Relaxed structures: amorphous SiO2/HfO2 with an oxide layer of 75% Ra and 25% Ca

Each slab has the added oxide between SiO2 below and HfO2 above. Learned potentials melted, quenched and relaxed it. DFT then relaxed only its middle, for up to 12 steps.

A slab (Ca2Hf24O104Ra6Si24), relaxed in r2SCAN:
160
Lattice="10.5 0 0 0 10.5 0 0 0 30" pbc="T T F"
O 10.209 9.089 5.483
O 5.078 9.391 5.548
O 7.659 10.104 5.474
O 9.969 1.146 5.571
O 5.818 1.536 5.588
O 4.571 6.675 5.665
O 2.568 8.235 5.684
O 1.618 2.688 5.834
Si 6.171 0 6.05
O 4.926 4.071 6.035
Si 9.177 10.267 6.004
O 2.42 5.132 6.075
Si 4.148 8.184 6.138
O 7.561 3.459 6.223
Si 1.2 8.951 6.198
O 1.77 10.483 6.209
Si 0.911 1.338 6.34
Si 6.017 2.934 6.428
Si 4.015 5.354 6.453
Si 1.333 4.062 6.668
O 10.188 4.301 6.675
Si 8.727 3.839 7.312
O 0.701 8.116 7.502
O 9.097 10.41 7.644
O 6.209 0.022 7.679
O 4.386 8.223 7.76
O 0.667 1.459 7.939
O 5.759 2.565 7.998
O 4.184 5.686 8.062
O 1.819 3.884 8.19
O 8.077 5.046 8.174
O 8.884 2.545 8.286
Si 9.695 1.157 8.53
Si 5.887 1.155 8.789
Si 4.749 7.035 8.821
O 6.361 6.863 9.031
Si 0.97 7.788 9.037
O 1.757 6.361 9.091
Si 1.468 4.817 9.518
Si 7.286 5.611 9.512
O 4.536 0.823 9.595
O 1.996 8.852 9.678
O 7.126 1.095 9.827
O 10.078 7.655 9.764
O 9.938 0.704 10.048
O 10.375 4.981 10.069
O 4.151 7.415 10.282
O 6.569 4.484 10.539
O 8.179 6.374 10.609
Si 9.764 6.38 10.711
O 2.185 4.281 10.813
Si 3.001 8.431 10.876
Si 4.381 0.632 11.203
Si 7.214 0.896 11.443
O 3.527 9.799 11.524
Si 10.026 0.294 11.649
Ca 4.165 4.054 11.567
O 5.825 0.186 11.88
O 3.884 1.95 11.904
O 0.269 9.366 11.93
O 7.264 2.379 12.047
O 8.417 10.476 11.964
Si 7.221 3.992 12.078
O 2.268 7.637 12.069
O 10.345 6.76 12.168
Ca 0.229 3.656 12.295
O 0.094 1.474 12.51
O 8.602 4.599 12.486
Si 0.804 8.036 12.723
O 5.924 4.348 13.074
Ra 8.296 7.243 14.117
O 0.89 4.335 14.203
O 0.738 8.112 14.28
Ra 4.15 0.904 14.518
Si 5.884 4.186 14.791
O 6.964 3.063 15.248
O 4.363 3.878 15.225
O 6.563 5.514 15.407
Si 0.882 3.56 15.565
O 1.911 2.266 15.678
Ra 0.277 0.003 16.119
O 3.074 9.754 16.133
O 9.06 5.933 16.18
O 8.925 8.646 16.171
O 9.887 3.26 16.27
Ra 2.697 7.039 16.379
Hf 8.023 4.315 16.553
O 1.578 4.384 16.834
O 4.489 1.538 16.931
Hf 3.43 3.196 17.069
Hf 9.341 7.375 17.538
O 0.715 7.811 17.943
Hf 3.395 10.475 17.968
O 6.946 4.228 18.161
O 3.769 4.73 18.224
O 10.251 1.67 18.441
Hf 0.324 3.623 18.394
O 3.316 8.505 18.637
O 1.504 10.294 18.552
O 9.371 4.938 18.707
O 2.699 2.037 18.803
O 8.093 8.229 18.805
O 4.929 0.396 19.349
Ra 7.538 1.44 19.259
O 1.307 5.038 19.518
Hf 1.544 8.419 19.765
Hf 0.89 1.107 20.109
Hf 6.682 4.757 20.133
Hf 3.24 5.123 20.136
O 5.105 5.894 20.205
Ra 5.4 8.407 20.23
O 5.513 3.091 20.277
O 0.158 3.08 20.418
O 10.458 7.1 20.429
O 10.46 9.802 20.393
Hf 4.102 1.756 20.559
Hf 8.914 8.477 20.583
Hf 10.003 5.073 20.76
O 2.623 0.073 20.892
O 8.167 3.662 20.939
O 7.952 6.537 20.936
O 2.659 6.964 20.859
O 2.873 3.311 21.015
O 7.768 10.063 20.981
O 1.151 1.537 22.569
O 6.402 1.539 22.573
O 1.156 5.04 22.572
O 6.405 5.038 22.573
O 1.154 8.542 22.572
O 6.404 8.541 22.574
O 3.679 1.539 22.771
O 8.93 1.538 22.769
O 3.683 5.037 22.77
O 8.932 5.038 22.767
O 3.682 8.539 22.77
O 8.931 8.539 22.776
Hf 2.569 3.288 23.056
Hf 7.818 3.288 23.056
Hf 2.571 6.788 23.056
Hf 7.82 6.788 23.058
Hf 2.569 10.288 23.055
Hf 7.819 10.288 23.059
Hf 5.154 1.538 24.161
Hf 10.406 1.537 24.157
Hf 5.157 5.037 24.16
Hf 10.405 5.037 24.157
Hf 5.156 8.539 24.159
Hf 10.409 8.537 24.16
O 1.201 3.288 24.527
O 6.452 3.287 24.53
O 1.203 6.79 24.528
O 6.453 6.787 24.53
O 1.204 10.289 24.529
O 6.452 10.29 24.531
O 4.01 3.289 24.585
O 9.261 3.288 24.58
O 4.012 6.789 24.581
O 9.262 6.785 24.584
O 4.011 10.289 24.582
O 9.263 10.29 24.584

A slab (Ca2Hf24O104Ra6Si24), relaxed in r2SCAN:
160
Lattice="10.5 0 0 0 10.5 0 0 0 30" pbc="T T F"
O 7.376 3.233 5.08
O 6.539 0.26 5.488
Si 7.037 1.801 5.865
O 9.09 5.178 5.981
O 6.461 5.6 6.034
Si 7.638 4.477 6.121
O 8.537 1.467 6.393
O 10.352 9.984 6.45
O 4.227 7.091 6.494
O 5.668 2.308 6.605
O 6.605 8.215 6.553
O 0.634 2.072 6.674
O 10.481 7.232 6.709
Si 6.073 9.755 6.705
O 4.453 9.65 6.842
Si 5.798 6.813 6.863
Si 9.944 0.983 6.98
O 2.06 8.692 6.975
O 3.15 3.108 7.071
O 0.946 4.693 7.082
Si 10.15 5.696 7.106
Si 0.469 8.68 7.226
Si 3.575 8.362 7.312
Si 1.544 3.213 7.411
O 7.687 3.846 7.619
Si 4.573 2.698 7.731
O 6.627 10.364 8.121
O 5.784 6.479 8.471
O 9.738 0.863 8.58
O 5.279 3.87 8.646
O 9.519 5.755 8.599
O 4.537 1.378 8.687
O 0.088 8.867 8.808
O 3.736 7.984 8.901
O 1.504 2.949 8.999
Si 6.876 3.673 9.004
Si 5.978 0.838 9.252
O 6.963 2.127 9.475
Si 4.9 7.159 9.683
Si 10.22 10.206 9.839
Si 9.218 4.917 9.968
O 7.603 4.64 10.079
Si 0.778 2.552 10.346
O 9.943 3.508 10.322
O 5.962 8.147 10.424
O 0.554 0.998 10.619
O 5.78 0.29 10.722
O 8.751 10.164 10.704
O 4.212 6.351 10.956
O 0.542 9.123 11
O 9.65 5.855 11.216
Si 5.712 9.374 11.424
O 1.885 3.056 11.456
O 4.192 9.311 11.968
Si 8.402 10.251 12.282
Si 0.415 8.704 12.481
O 6.939 9.378 12.51
Si 4.253 6.193 12.608
Si 10.226 5.732 12.704
Si 2.171 3.69 12.885
O 0.605 7.119 12.911
O 3.408 4.781 12.979
O 8.375 1.115 13.076
O 9.44 9.154 13.085
O 0.782 4.548 13.174
O 5.746 6.118 13.157
Si 3.268 9.09 13.264
O 1.673 9.37 13.311
O 3.518 7.459 13.501
Ca 7.563 7.447 13.72
O 9.088 5.784 13.822
O 2.386 2.388 13.924
Ra 6.538 3.762 14.309
O 3.794 10.262 14.296
Si 3.311 1.268 14.894
Ra 10.169 1.609 14.937
O 4.558 2.124 15.348
Ca 0.487 6.483 15.294
O 7.644 8.252 15.762
O 2.246 0.786 16.063
O 0.755 4.439 16.094
O 5.581 5.435 16.281
O 10.079 9.789 16.438
O 8.114 4.264 16.507
O 1.82 7.916 16.52
Ra 4.81 8.086 16.578
Ra 3.35 3.958 17.081
Hf 1.402 9.721 17.216
O 9.905 6.612 17.309
Hf 8.765 8.403 17.29
Hf 9.888 4.266 17.489
O 9.91 2.247 17.708
Hf 6.838 5.257 17.763
O 3.343 6.398 18.199
O 7.118 7.198 18.323
Hf 1.481 6.832 18.427
O 5.112 10.401 18.451
O 8.305 10.009 18.628
O 0.248 8.646 18.729
O 2.834 9.187 18.735
O 5.467 4.27 18.887
O 1.008 4.826 18.87
O 1.338 0.547 19.001
O 8.504 4.715 19.087
Hf 9.833 0.967 19.275
Hf 3.507 0.649 19.47
Hf 6.672 0.315 19.634
O 2.948 2.676 19.717
O 8.003 1.839 19.96
O 5.189 1.616 20.369
O 1.656 7.253 20.385
O 10.416 2.499 20.478
Ra 4.565 7.426 20.463
Hf 1.383 9.207 20.478
Hf 4.852 3.555 20.637
Hf 1.409 3.878 20.617
Ra 8.731 7.478 20.607
Hf 8.552 3.625 20.74
O 6.65 9.643 21.112
O 10.178 10.078 21.05
O 3.105 10.157 21.14
O 6.679 4.512 21.227
O 3.248 4.762 21.198
O 10.147 4.885 21.265
O 8.421 3.482 22.847
O 4.927 8.729 22.848
O 1.424 3.476 22.854
O 4.918 3.477 22.852
O 1.419 8.728 22.85
O 8.417 8.73 22.851
O 4.923 0.753 23.044
O 8.421 0.757 23.035
O 1.423 6.002 23.046
O 4.921 6.004 23.042
O 8.421 6.005 23.043
O 1.42 0.752 23.05
Hf 3.172 4.887 23.338
Hf 6.67 4.889 23.333
Hf 10.171 4.891 23.333
Hf 3.171 10.14 23.333
Hf 6.673 10.137 23.333
Hf 10.168 10.14 23.334
Hf 1.421 2.225 24.438
Hf 4.923 2.222 24.435
Hf 8.421 2.224 24.43
Hf 1.421 7.474 24.433
Hf 4.922 7.474 24.433
Hf 8.42 7.474 24.434
O 3.171 3.515 24.812
O 6.67 3.514 24.803
O 10.169 3.517 24.805
O 3.171 8.767 24.802
O 6.67 8.766 24.809
O 10.166 8.767 24.806
O 3.173 1.075 24.861
O 6.675 1.073 24.858
O 10.166 1.076 24.861
O 3.173 6.326 24.861
O 6.67 6.323 24.86
O 10.171 6.325 24.859

A slab (Ca2Hf24O104Ra6Si24), relaxed in r2SCAN:
160
Lattice="10.5 0 0 0 10.5 0 0 0 30" pbc="T T F"
O 6.931 1.698 5.311
O 6.355 4.455 5.541
O 7.755 9.486 5.535
O 8.863 3.273 5.66
O 6.727 7.056 5.81
O 9.401 7.14 5.898
Si 7.271 3.165 5.955
Si 6.895 0.259 6.113
O 0.881 2.665 6.148
O 5.298 10.439 6.115
O 4.234 6.1 6.225
Si 8.002 7.991 6.197
Si 5.842 5.8 6.356
O 1.516 6.285 6.364
O 3.029 1.208 6.733
Si 10.006 3.238 6.797
O 3.01 3.944 6.755
Si 2.876 5.554 6.949
Si 10.464 6.344 6.904
Si 2.219 2.569 7.067
O 10.113 4.796 7.243
Si 4.367 0.51 7.318
O 7.133 3.147 7.568
O 7.339 0.576 7.671
O 8.03 8.326 7.782
O 6.109 5.636 7.943
O 9.803 2.257 8.116
O 5.075 1.674 8.221
O 10.271 7.116 8.328
O 4.183 9.731 8.28
Si 6.678 1.872 8.438
O 2.779 5.827 8.549
O 1.797 2.549 8.647
Si 8.895 7.682 8.986
O 1.625 8.356 9.047
O 0.56 0.262 9.109
Si 0.399 1.854 9.197
O 5.883 7.877 9.278
Si 6.375 6.334 9.38
Si 2.331 6.984 9.642
Si 4.618 8.843 9.599
O 7.978 6.618 9.759
O 7.376 2.018 9.882
Si 0.671 9.356 9.877
O 9.614 8.73 10.057
O 3.661 7.689 10.215
O 5.92 5.304 10.543
O 10.111 2.317 10.574
O 1.498 6.337 10.825
O 4.873 9.863 10.797
Si 8.517 2.621 10.89
O 8.211 4.181 11.16
O 1.426 9.713 11.257
Si 6.88 4.902 11.857
Si 5.527 10.178 12.245
O 5.446 1.313 12.318
O 8.181 1.869 12.314
Ca 8.476 7.725 12.261
O 7.058 9.72 12.274
Si 1.11 6.312 12.461
O 10.042 6.272 12.613
O 6.966 6.198 12.748
O 6.264 3.689 12.795
Si 1.231 9.355 12.828
Si 6.639 2.134 13.024
O 1.679 7.812 13.064
O 10.15 9.626 13.057
O 2.024 5.214 13.193
O 4.628 9.561 13.489
O 2.124 10.3 13.83
Hf 8.462 10.429 13.881
Ra 4.146 6.56 14.195
O 7.019 1.436 14.408
Ra 0.876 3.098 14.405
O 7.946 8.598 14.383
Si 3.563 10.001 14.714
O 9.347 0.346 15.492
O 4.091 0.771 15.551
O 3.238 8.747 15.668
Hf 7.683 7.276 15.793
O 6.156 6.078 15.941
O 9.256 6.207 15.851
O 1.134 5.136 16.341
Ra 0.583 9.203 16.41
O 1.681 1.424 16.495
O 9.822 3.003 16.569
O 5.05 3.17 16.777
Ra 7.39 1.512 17.054
O 3.774 5.8 17.058
Hf 3.647 1.796 17.296
Hf 9.616 4.879 17.294
Si 2.328 5.148 17.407
O 7.851 8.372 17.385
Hf 5.682 4.877 17.527
O 2.573 3.58 17.838
O 7.669 4.399 17.753
Hf 0.514 2.115 18.003
O 5.056 0.993 18.565
O 1.858 6.153 18.641
O 9.36 6.451 18.723
O 9.555 0.931 18.768
Ca 3.686 7.774 18.783
O 0.071 3.848 18.934
O 5.883 6.824 18.889
O 2.215 1.258 18.997
Hf 7.742 7.788 19.3
O 1.667 8.898 19.4
O 5.326 4.258 19.531
Hf 0.451 7.271 19.681
O 7.114 9.596 19.901
O 9.488 8.684 20.105
O 4.105 9.447 20.262
Hf 5.507 0.334 20.405
Hf 2.316 10.496 20.547
Hf 9.055 0.099 20.558
Ra 2.459 3.929 20.563
Ra 8.56 3.944 20.567
Hf 5.569 5.807 20.661
O 7.415 6.562 21.048
O 0.4 0.918 21.124
O 7.449 1.336 21.074
O 3.84 6.502 21.051
O 3.846 1.347 21.173
O 0.459 6.259 21.223
O 2.141 5.189 22.783
O 5.647 5.191 22.78
O 9.15 5.184 22.781
O 2.147 10.44 22.786
O 5.649 10.441 22.785
O 9.145 10.434 22.783
O 2.147 2.465 22.974
O 5.646 2.467 22.971
O 9.146 2.46 22.977
O 2.147 7.715 22.975
O 5.646 7.717 22.972
O 9.148 7.712 22.974
Hf 0.397 1.347 23.266
Hf 3.896 1.35 23.266
Hf 7.395 1.347 23.267
Hf 0.396 6.595 23.267
Hf 3.895 6.601 23.264
Hf 7.396 6.598 23.262
Hf 2.146 3.933 24.365
Hf 5.647 3.934 24.362
Hf 9.147 3.932 24.366
Hf 2.147 9.182 24.367
Hf 5.647 9.183 24.366
Hf 9.147 9.181 24.366
O 0.394 5.223 24.742
O 3.895 5.225 24.733
O 7.396 5.225 24.733
O 0.394 10.472 24.738
O 3.897 10.475 24.737
O 7.397 10.474 24.741
O 0.398 2.781 24.792
O 3.897 2.784 24.792
O 7.394 2.784 24.792
O 0.397 8.031 24.794
O 3.898 8.033 24.793
O 7.396 8.033 24.789

A slab (Ca2Hf24O104Ra6Si24), relaxed in r2SCAN:
160
Lattice="10.5 0 0 0 10.5 0 0 0 30" pbc="T T F"
O 0.493 5.216 5.293
O 2.573 7.153 5.481
O 10.473 7.84 5.736
O 10.097 2.412 5.896
Si 1.056 6.641 5.918
O 5.292 7.533 6
O 3.752 9.564 6.033
O 7.954 8.522 6.146
Si 0.107 3.94 6.285
Si 3.743 7.962 6.333
O 7.368 5.939 6.361
O 5.491 1.182 6.499
Si 6.806 7.455 6.616
O 10.063 10.273 6.623
Si 9.496 8.738 6.688
O 2.925 1.389 6.772
Si 4.159 0.345 6.925
O 8.011 1.134 7.033
Si 9.605 1.288 7.005
O 1.523 3.655 6.989
O 6.892 3.44 7.153
O 9.396 4.462 7.223
Si 6.64 1.864 7.43
Si 7.82 4.749 7.386
O 1.114 6.364 7.51
Si 2.595 2.684 7.662
O 3.295 7.754 7.897
O 3.906 3.559 7.982
O 6.683 7.696 8.228
O 9.544 8.254 8.249
O 5.128 5.672 8.45
O 10.08 1.79 8.499
O 4.412 10.347 8.461
Si 2.109 6.927 8.642
O 7.615 5.301 8.904
O 6.284 1.548 8.996
O 2.072 2.208 9.098
Si 4.027 4.717 9.102
Si 6.416 6.373 9.112
O 2.784 5.689 9.441
Si 0.552 2.511 9.617
Si 5.232 0.546 9.693
O 0.558 4.067 9.73
O 1.165 7.741 9.692
Si 10.179 8.42 9.732
O 10.202 9.956 10.103
Ca 9.536 5.281 10.244
O 8.417 3.461 10.544
O 4.614 4.01 10.453
O 6.11 6.728 10.628
O 4.25 1.404 10.672
O 6.171 10.218 10.733
O 9.285 7.623 10.875
O 0.302 1.765 11.064
Si 10.078 0.371 11.436
Si 4.713 2.743 11.476
O 8.502 0.531 11.809
O 6.425 2.245 11.821
Si 7.649 3.463 11.879
Si 6.886 0.482 12.018
O 6.688 4.758 12.224
Si 6.116 6.306 12.206
Si 8.911 7.327 12.501
O 9.463 5.787 12.588
O 0.501 10.218 12.587
O 7.318 7.292 12.76
O 4.056 3.013 12.868
O 4.806 6.411 13.085
O 8.593 3.332 13.207
O 6.332 0.084 13.401
O 9.571 8.332 13.527
Si 9.433 4.665 13.847
O 1.707 8.009 13.771
Ra 1.91 1.858 13.943
Si 0.518 9.101 13.872
O 0.459 4.278 14.171
Ca 2.533 6.037 14.215
Ra 5.795 4.038 14.868
Ra 4.912 8.963 14.874
O 8.516 5.106 15.078
O 0.492 10.036 15.166
O 3.418 0.519 15.807
O 3.367 3.482 15.813
O 4.125 6.038 16.21
Ra 9.624 3.369 16.785
Hf 3.862 1.885 17.03
O 5.834 2.323 16.971
O 6.337 9.113 16.996
O 1.258 5.758 17.177
Hf 3.027 4.863 17.338
Ra 0.627 9.548 17.799
O 2.094 2.798 17.875
Ra 6.575 6.441 17.932
O 7.691 3.97 18.536
O 4.668 4.048 18.66
O 9.636 7.425 18.718
Hf 5.851 9.67 18.728
O 4.527 0.925 18.794
O 9.879 1.295 18.79
O 4.499 8.094 18.773
Hf 6.281 2.612 19.028
Hf 0.694 6.204 19.142
O 7.155 0.747 19.2
O 10.377 4.248 19.156
O 2.585 5.373 19.413
Hf 0.963 2.39 19.522
O 1.877 0.551 19.69
O 1.758 7.843 19.759
O 7.136 8.581 19.759
O 7.642 5.993 20.441
Hf 3.59 7.796 20.447
Hf 8.757 0.96 20.463
Hf 3.825 4.317 20.544
Hf 8.714 4.351 20.456
Hf 8.727 7.746 20.519
Hf 3.542 0.982 20.588
O 7.582 2.698 20.718
O 2.452 2.82 20.794
O 4.973 2.582 20.892
O 4.468 9.647 20.948
O 9.626 9.637 20.921
O 4.633 6.127 21.027
O 10.182 6.098 21.008
O 10.094 2.512 21.077
O 3.592 0.865 22.669
O 8.843 0.862 22.664
O 3.592 4.369 22.671
O 8.844 4.364 22.66
O 3.592 7.865 22.671
O 8.841 7.863 22.661
O 0.872 0.862 22.868
O 6.122 0.861 22.855
O 0.873 4.361 22.865
O 6.122 4.362 22.856
O 0.873 7.863 22.866
O 6.119 7.859 22.863
Hf 5.007 2.611 23.146
Hf 10.26 2.611 23.15
Hf 10.26 6.112 23.146
Hf 5.007 9.612 23.148
Hf 10.259 9.611 23.149
Hf 5.005 6.109 23.154
Hf 7.593 0.859 24.247
Hf 7.595 4.359 24.245
Hf 7.596 7.858 24.247
Hf 2.346 0.862 24.256
Hf 2.345 4.361 24.257
Hf 2.345 7.862 24.258
O 3.642 2.615 24.623
O 8.89 2.614 24.621
O 3.642 6.112 24.632
O 8.891 6.109 24.618
O 3.644 9.614 24.627
O 8.892 9.608 24.621
O 1.2 2.612 24.682
O 6.449 2.609 24.669
O 1.199 6.112 24.677
O 6.45 6.107 24.675
O 1.201 9.612 24.681
O 6.45 9.612 24.67

A slab (Ca2Hf24O104Ra6Si24), relaxed in r2SCAN:
160
Lattice="10.5 0 0 0 10.5 0 0 0 30" pbc="T T F"
O 1.396 0.926 5.433
O 4.021 1.155 5.475
O 2.792 8.955 5.48
O 6.609 2.054 5.628
O 0.823 3.657 5.738
Si 2.76 0.124 5.893
O 9.337 1.757 5.88
O 4.261 6.503 5.93
O 4.731 3.863 6.003
Si 0.438 2.083 6.123
Si 5.057 2.26 6.161
O 1.676 6.366 6.327
Si 2.963 7.455 6.31
O 9.622 5.495 6.539
Si 7.914 2.068 6.633
Si 0.707 5.04 6.677
Si 5.08 5.308 6.728
O 6.716 5.609 6.741
O 8.079 3.522 7.337
Si 8.201 5.135 7.31
O 2.84 0.066 7.512
O 0.707 1.94 7.705
O 7.493 1.018 7.824
O 5.08 1.998 7.774
O 3.342 8.028 7.787
O 5.368 9.921 8.087
O 1.086 4.467 8.189
O 4.499 5.243 8.257
Si 3.788 9.513 8.281
Si 6.01 0.874 8.503
O 8.447 5.785 8.767
Si 0.792 3.009 8.908
Si 4.629 5.326 9.85
O 2.049 3.222 9.88
O 3.79 9.657 9.939
O 10.175 2.477 10.046
O 5.913 0.901 10.08
O 6.142 5.96 10.217
Si 7.752 5.652 10.254
O 3.506 6.372 10.389
Ca 8.114 1.193 10.562
O 4.468 3.917 10.571
O 3.423 1.545 10.72
Si 4.447 0.38 10.819
O 7.858 4.157 10.92
O 0.799 6.291 11.024
O 8.597 6.645 11.186
Si 3.044 3.093 11.286
Si 2.35 6.154 11.548
O 7.939 9.83 11.56
Si 0.127 2.121 11.659
O 10.187 0.557 11.783
Si 10.054 6.873 11.927
O 10.291 8.499 11.905
O 2.598 4.618 12.071
O 1.569 2.43 12.215
O 4.981 0.271 12.346
O 6.857 2.24 12.298
Si 9.307 9.731 12.315
Si 7.919 3.512 12.447
O 9.447 2.9 12.511
O 4.161 2.809 12.78
O 2.696 7.069 12.808
Si 5.393 1.751 13.046
Ra 5.107 5.666 13.208
O 10.044 6.317 13.412
O 7.562 4.386 13.703
O 9.333 9.665 13.945
Ra 1.531 9.027 14.223
Ra 1.148 4.393 14.433
O 5.677 1.617 14.592
O 1.036 1.053 15.286
O 7.266 8.998 15.438
Si 8.549 9.937 15.41
O 8.552 1.055 15.6
Ca 7.179 2.936 15.698
O 5.853 5.244 15.73
Ra 8.617 6.559 15.805
O 1.18 6.813 15.865
O 3.87 6.948 16.043
Ra 3.585 1.793 16.191
O 3.321 4.455 16.519
Si 4.54 5.532 16.59
O 9.591 9.454 16.611
Hf 10.331 1.507 16.664
Si 2.384 7.231 16.812
O 9.146 3.298 16.943
O 2.517 8.857 17.025
O 1.235 3.036 17.084
O 5.849 2.727 17.429
Ra 5.587 9.02 17.509
O 4.881 5.731 18.19
O 2.51 6.435 18.232
O 7.861 7.639 18.197
O 0.352 0.491 18.446
Hf 2 4.321 18.395
O 0.135 5.488 18.438
O 3.684 0.396 18.5
O 7.593 10.475 18.509
O 7.463 4.94 18.728
Hf 9.097 9.12 18.733
Hf 9.268 4.041 18.814
Hf 5.662 3.922 18.906
Hf 2.084 9.624 18.885
O 0.501 8.33 18.994
O 3.578 3.242 19.209
O 0.69 3.229 19.617
O 8.788 2.385 19.847
O 5.686 7.716 19.922
Hf 7.352 6.635 20.026
O 2.99 8.366 20.038
Hf 0.278 6.634 20.142
Hf 3.973 6.655 20.072
Hf 7.301 0.998 20.166
Hf 4.046 1.415 20.169
Hf 0.152 1.465 20.236
O 5.87 2.462 20.24
O 9.014 7.797 20.389
O 2.1 5.51 20.544
O 5.532 0.042 20.632
O 2.053 0.486 20.56
O 9.213 5.279 20.614
O 9.158 10.478 20.615
O 5.578 5.269 20.651
O 0.362 1.257 22.272
O 3.871 1.257 22.274
O 7.361 1.258 22.275
O 0.366 6.508 22.272
O 3.869 6.506 22.273
O 7.364 6.508 22.273
O 0.366 3.977 22.461
O 3.868 3.976 22.463
O 7.37 3.978 22.465
O 0.362 9.229 22.475
O 3.865 9.228 22.472
O 7.36 9.227 22.474
Hf 2.117 5.091 22.75
Hf 5.618 5.094 22.75
Hf 9.117 5.092 22.751
Hf 2.113 10.339 22.756
Hf 5.613 10.344 22.761
Hf 9.11 10.341 22.758
Hf 0.364 2.505 23.855
Hf 3.866 2.505 23.857
Hf 7.366 2.506 23.859
Hf 0.362 7.751 23.861
Hf 3.864 7.752 23.861
Hf 7.36 7.752 23.862
O 2.114 1.205 24.228
O 5.614 1.209 24.238
O 9.111 1.206 24.231
O 2.113 6.452 24.228
O 5.615 6.454 24.232
O 9.114 6.454 24.23
O 2.115 3.647 24.275
O 9.118 3.65 24.281
O 5.616 3.652 24.276
O 2.113 8.895 24.284
O 5.611 8.899 24.29
O 9.11 8.896 24.286

A slab (Ca2Hf24O104Ra6Si24), relaxed in r2SCAN:
160
Lattice="10.5 0 0 0 10.5 0 0 0 29" pbc="T T F"
O 1.267 0.123 5.007
O 0.49 7.967 5.112
O 6.557 0.323 5.202
O 2.345 2.781 5.179
O 9.202 10.196 5.248
O 3.813 0.568 5.319
O 9.549 5.747 5.5
Si 2.338 1.19 5.637
O 5.148 8.707 5.608
Si 0.176 9.542 5.579
O 1.743 5.409 5.665
O 7.135 4.186 5.825
O 4.388 4.452 5.892
Si 0.481 6.482 5.898
O 7.004 6.656 5.921
Si 5.132 10.328 5.864
Si 2.765 4.144 6.034
Si 7.849 10.387 6.133
Si 8.097 5.47 6.201
Si 6.256 7.944 6.54
Si 5.749 4.013 6.716
O 7.51 8.94 6.803
O 1.971 1.234 7.22
O 0.181 9.492 7.194
O 5.652 2.505 7.27
O 7.8 0.941 7.394
O 5.297 0.058 7.49
O 0.517 6.892 7.472
O 2.685 3.723 7.605
O 8.501 5.274 7.776
O 5.387 7.601 7.87
Si 6.307 1.23 8.041
O 2.916 8.655 8.011
O 5.978 4.854 8.106
Si 0.326 8.301 8.262
Si 2.272 2.344 8.35
Si 4.247 8.358 8.69
O 9.234 8.357 8.807
Si 7.379 4.839 9.017
O 0.875 2.528 9.207
Ca 9.18 1.399 9.35
O 7.962 3.245 9.261
O 3.424 1.861 9.354
O 6.496 1.322 9.622
O 1.047 8.545 9.715
O 7.74 6.292 9.808
Si 8.498 7.663 10.05
O 4.72 8.479 10.213
O 6.466 4.432 10.494
Si 6.623 2.796 10.565
O 7.362 8.655 10.698
Si 0.754 3.138 10.772
Si 3.59 2.12 10.96
O 0.152 4.559 10.97
O 9.718 7.327 11.135
Si 0.457 8.458 11.234
O 5.08 2.602 11.25
O 10.235 1.951 11.36
O 2.314 3.106 11.35
Si 5.875 8.65 11.392
O 3.315 0.777 11.796
O 7.699 2.388 11.765
O 10.181 9.689 11.85
O 5.639 10.073 12.098
Ra 8.217 5.267 12.34
O 1.684 8.045 12.272
O 5.727 7.419 12.471
Si 9.089 2.088 12.613
Si 4.38 0.25 12.927
Ra 1.375 5.42 13.201
O 8.903 0.795 13.529
O 9.595 3.324 13.498
O 3.591 9.452 13.528
Si 2.196 8.713 13.728
Hf 9.331 9.228 13.767
O 7.406 8.657 13.928
O 4.804 1.289 14.034
Si 6.305 7.464 14.051
O 9.991 7.403 14.299
O 1.049 9.663 14.36
O 6.943 6.059 14.486
O 2.408 7.55 14.866
O 5.216 7.874 15.169
O 2.014 4.222 15.317
Ra 0.421 1.751 15.433
O 9.399 9.632 15.72
Ra 6.476 0.083 15.838
Ra 4.432 3.366 16.051
Ca 8.61 6.055 16.085
Hf 0.51 8.533 16.231
Hf 3.805 7.632 16.562
O 9.746 4.079 16.749
O 0.169 6.707 16.878
O 8.685 1.43 16.973
Hf 1.133 4.779 17.024
O 3.923 1.092 17.06
O 2.399 8.979 17.071
O 3.4 5.85 17.323
O 1.642 2.863 17.687
O 4.869 8.842 17.82
O 6.568 2.336 17.945
O 7.546 5.103 17.852
O 7.549 9.199 17.976
Hf 8.452 3.177 18.079
O 0.034 9.462 18.059
Hf 3.501 10.313 18.337
Hf 8.963 0.083 18.407
O 1.366 5.298 18.887
O 9.835 2.031 19.169
O 5.198 6.829 19.328
O 5.042 4.093 19.48
Hf 3.311 5.547 19.465
Hf 6.311 8.885 19.485
O 5.128 0.26 19.579
Hf 1.321 2.287 19.558
Hf 6.631 5.527 19.589
Hf 5.847 2.234 19.75
O 2.287 0.573 19.778
Ra 0.028 7.329 19.752
O 7.604 3.581 20.048
O 7.763 0.13 20.081
O 7.66 7.279 20.092
O 2.622 3.656 20.206
O 2.663 7.231 20.172
O 6.438 5.494 21.744
O 1.194 1.994 21.754
O 6.441 2 21.759
O 1.186 5.498 21.757
O 1.187 8.989 21.759
O 6.441 8.99 21.752
O 8.967 1.997 21.947
O 3.712 5.494 21.946
O 3.715 8.992 21.947
O 3.718 1.993 21.953
O 8.965 5.497 21.956
O 8.966 8.998 21.96
Hf 2.603 0.243 22.238
Hf 7.854 0.247 22.243
Hf 2.602 3.743 22.237
Hf 7.851 3.747 22.237
Hf 2.597 7.244 22.241
Hf 7.853 7.246 22.238
Hf 5.186 1.994 23.342
Hf 10.438 1.996 23.336
Hf 5.188 5.493 23.329
Hf 10.436 5.495 23.345
Hf 5.187 8.991 23.335
Hf 10.438 8.995 23.346
O 1.231 0.245 23.709
O 6.48 0.243 23.71
O 1.231 3.747 23.709
O 6.481 3.75 23.709
O 1.23 7.246 23.719
O 6.479 7.24 23.705
O 4.04 0.242 23.765
O 9.291 0.252 23.771
O 4.04 3.745 23.763
O 9.289 3.744 23.766
O 4.04 7.244 23.762
O 9.288 7.247 23.771
